Relaxed structures: R-3 Ba2BiSbO6(11-20) on P41212 SiO2(100)

2 cells of Ba2BiSbO6(11-20) on 3 of SiO2(100), with [2-201] along [011]; the film is strained by +0.3% and −1.1% in the plane and +0.4% along its normal. The learned potential PET-MAD placed the film on the substrate, for up to three pairs of terminations. DFT then relaxed up to 6 Å on each side of the interface, with the rest of the substrate held and the rest of the film rigid, and the same atoms of each slab alone.

The interface (Ba24Bi12O168Sb12Si48), relaxed in r2SCAN+rVV10:
264
Lattice="4.9536 6.8552 0 -9.9073 6.8552 0 0 0 51.84" pbc="T T F"
O -6.232 7.179 6.759
O -1.278 7.179 6.759
O 3.676 7.179 6.759
Si -5.951 7.031 8.236
Si -0.997 7.031 8.236
Si 3.956 7.031 8.236
O -9.335 6.581 8.705
O -4.381 6.581 8.705
O 0.573 6.581 8.705
O -6.78 5.717 9.018
O -1.826 5.717 9.018
O 3.128 5.717 9.018
O -1.304 1.395 9.306
Si -3.35 5.606 9.31
Si 1.604 5.606 9.31
O -6.258 8.251 9.306
O -1.305 8.251 9.306
Si -3.35 12.461 9.31
O -3.793 4.533 10.359
O 1.16 4.533 10.359
O -3.793 11.389 10.359
Si -1.573 1.703 10.844
Si -6.527 8.559 10.844
Si -1.573 8.559 10.844
O -8.092 8.934 11.078
O -3.138 8.934 11.078
O 1.815 8.934 11.078
O -0.68 2.967 11.324
O -5.633 9.822 11.324
O -0.68 9.822 11.324
Si -4.078 3.332 11.435
Si 0.876 3.332 11.435
Si -4.078 10.187 11.435
O -6.164 7.269 11.758
O -1.21 7.269 11.758
O 3.744 7.269 11.758
O -3.779 3.877 12.909
O 1.174 3.877 12.909
O -3.779 10.733 12.909
Si -5.918 6.855 13.304
Si -0.964 6.855 13.304
Si 3.989 6.855 13.304
O -4.385 6.405 13.514
O 0.569 6.405 13.514
O -4.385 13.261 13.514
O -6.862 5.591 13.642
O -1.908 5.591 13.642
O 3.046 5.591 13.642
Si -3.441 5.141 13.852
Si 1.512 5.141 13.852
Si -3.441 11.997 13.852
O -1.303 1.264 14.248
O -6.256 8.119 14.248
O -1.303 8.119 14.248
O -3.651 4.691 15.386
O 1.302 4.691 15.386
O -3.651 11.547 15.386
Si -1.512 1.714 15.781
Si -6.466 8.569 15.781
Si -1.513 8.569 15.781
O -3.046 2.164 15.991
O -7.999 9.019 15.991
O -3.046 9.019 15.991
O -0.569 2.978 16.119
O -5.523 9.833 16.119
O -0.569 9.833 16.119
Si -3.989 3.428 16.329
Si 0.964 3.428 16.329
Si -3.989 10.283 16.329
O -6.128 7.305 16.724
O -1.174 7.305 16.724
O 3.779 7.305 16.724
O -3.779 3.877 17.862
O 1.174 3.877 17.862
O -3.779 10.733 17.862
Si -5.918 6.855 18.258
Si -0.964 6.855 18.258
Si 3.989 6.855 18.258
O -4.385 6.405 18.468
O 0.569 6.405 18.468
O -4.385 13.261 18.468
O -6.862 5.591 18.596
O -1.908 5.591 18.596
O 3.046 5.591 18.596
Si -3.441 5.141 18.806
Si 1.512 5.141 18.806
Si -3.441 11.997 18.806
O -1.303 1.264 19.201
O -6.256 8.119 19.201
O -1.303 8.119 19.201
O -3.651 4.691 20.339
O 1.302 4.691 20.339
O -3.651 11.547 20.339
Si -1.512 1.714 20.735
Si -6.466 8.569 20.735
Si -1.513 8.569 20.735
O -3.046 2.164 20.945
O -7.999 9.019 20.945
O -3.046 9.019 20.945
O -0.569 2.978 21.073
O -5.523 9.833 21.073
O -0.569 9.833 21.073
Si -3.989 3.428 21.283
Si 0.964 3.428 21.283
Si -3.989 10.283 21.283
O -1.302 7.249 21.653
O -6.02 7.402 21.78
O 3.62 7.405 21.794
O -4.29 13.106 22.652
O -3.79 3.753 22.843
O 1.132 3.981 22.795
O -3.539 10.664 22.785
Si 4.158 6.734 23.135
Si -1.106 6.777 23.186
O 0.5 6.553 23.309
Si -5.703 6.931 23.303
O 3.045 5.626 23.519
O -4.266 6.228 23.5
Si -3.352 12.104 23.482
O -1.841 5.371 23.592
O -6.8 5.787 23.633
Si 1.465 5.308 23.669
Si -3.384 4.93 23.853
O -1.744 7.915 24.133
O -5.643 8.183 24.329
O -0.486 0.777 24.441
O -4.011 12.007 24.936
O -2.639 1.903 25.144
O -7.605 9.547 25.143
O 1.151 5.021 25.238
O -3.668 4.307 25.361
Si -1.141 1.567 25.674
Si -1.804 8.472 25.656
Si -6.204 8.913 25.665
O -2.657 9.864 25.67
Si -3.756 2.756 25.942
O -0.261 2.917 25.899
Si 1.223 3.575 25.946
O -0.23 8.9 25.91
Si -3.782 10.925 26.097
O -5.209 10.119 26.254
O -2.299 7.467 26.799
O -6.446 7.999 26.938
O 3.784 7.641 27.116
O -3.56 11.89 27.39
O -3.263 2.758 27.502
O 1.694 3.72 27.488
O -0.848 10.867 27.861
Ba -3.638 5.21 28.358
Ba -8.476 8.064 28.642
Bi 0.139 4.844 28.739
O 1.507 6.861 28.707
Bi -4.866 8.288 28.728
Ba -6.069 11.816 28.658
Ba -0.875 8.439 28.785
Sb 2.738 8.382 28.764
Sb -2.246 11.594 28.923
O -0.845 2.922 28.966
O -6.214 6.481 29.107
O -3.27 9.886 29.134
O 3.895 7.324 29.961
O -3.641 12.493 30.042
O -6.255 9.308 30.055
O -3.257 2.318 30.221
O -1.411 5.657 30.219
O 1.321 4.206 30.418
O -3.727 7.288 30.47
O -1.298 11.08 30.567
O -1.177 8.157 31.498
O -6.122 11.663 31.523
Ba -1.098 3.224 31.74
Sb -2.325 6.579 31.744
Ba 1.386 6.654 31.739
Sb -7.232 10.076 31.729
Bi -4.808 13.419 31.74
Ba -6.038 6.59 31.78
O -8.386 8.511 31.763
Ba -3.516 9.956 31.771
Bi 0.152 10.049 31.8
O -3.457 4.996 32.096
O -0.941 5.842 33.012
O -5.895 9.269 33.012
O 1.74 4.044 33.301
O 3.531 7.379 33.258
O -3.214 7.472 33.301
O -1.422 10.807 33.258
O 1.257 9.012 33.547
O -3.697 12.44 33.547
O -1.189 3.031 34.495
O -6.143 6.459 34.495
Ba -3.55 4.842 34.8
Bi 0.159 4.855 34.801
Ba -8.504 8.269 34.8
Bi -4.795 8.283 34.801
Ba -1.085 8.295 34.803
Sb 2.635 8.283 34.801
Ba -6.038 11.723 34.803
Sb -2.318 11.711 34.801
O 1.504 6.681 35.103
O -3.45 10.108 35.103
O -0.941 0.7 36.056
O -5.895 4.128 36.056
O -3.214 2.33 36.344
O -1.422 5.665 36.302
O -8.167 5.758 36.344
O -6.376 9.093 36.302
O 1.257 3.871 36.591
O -3.697 7.299 36.591
O -1.189 8.173 37.539
O -6.143 11.601 37.539
Ba -1.085 3.154 37.846
Ba -6.038 6.582 37.846
Sb -2.318 6.57 37.845
Ba 1.403 6.556 37.843
Sb -7.272 9.997 37.845
Ba -3.55 9.983 37.843
Bi 0.159 9.997 37.844
Bi -4.795 13.425 37.844
O -3.45 4.967 38.147
O -8.404 8.394 38.147
O -0.941 5.842 39.099
O -5.895 9.269 39.099
O 3.531 7.379 39.345
O -1.422 10.807 39.345
O 1.74 4.044 39.388
O -3.214 7.472 39.388
O 1.257 9.012 39.634
O -3.697 12.44 39.634
O -1.234 3.026 40.663
O -6.187 6.454 40.663
Ba -3.635 4.703 40.918
Bi 0.237 4.804 40.865
Ba -8.589 8.131 40.918
Bi -4.716 8.232 40.865
Sb 2.602 8.26 40.913
Ba -1.011 8.362 40.94
Sb -2.351 11.688 40.913
Ba -5.964 11.79 40.94
O 1.473 6.638 41.13
O -3.481 10.066 41.13
O 1.835 3.605 42.135
O -3.119 7.033 42.135
O 3.852 7.555 42.239
O -1.102 10.983 42.239
O 1.422 9.206 42.29
O -3.532 12.633 42.29
O -0.723 5.4 43.14
O -5.676 8.827 43.14
O -0.964 8.013 43.735
O -5.918 11.441 43.735
O -3.235 4.774 43.842
Sb -2.228 6.48 43.779
O -8.189 8.202 43.842
Sb -7.182 9.908 43.779
Ba 1.683 6.365 43.943
Ba -3.271 9.793 43.943
Ba -0.807 2.896 43.993
Ba -5.761 6.323 43.993
Bi 0.579 9.716 44.214
Bi -4.375 13.144 44.214
O 1.542 3.9 44.999
O -3.412 7.327 44.999
O 2.078 8.647 45.069
O -2.876 12.075 45.069
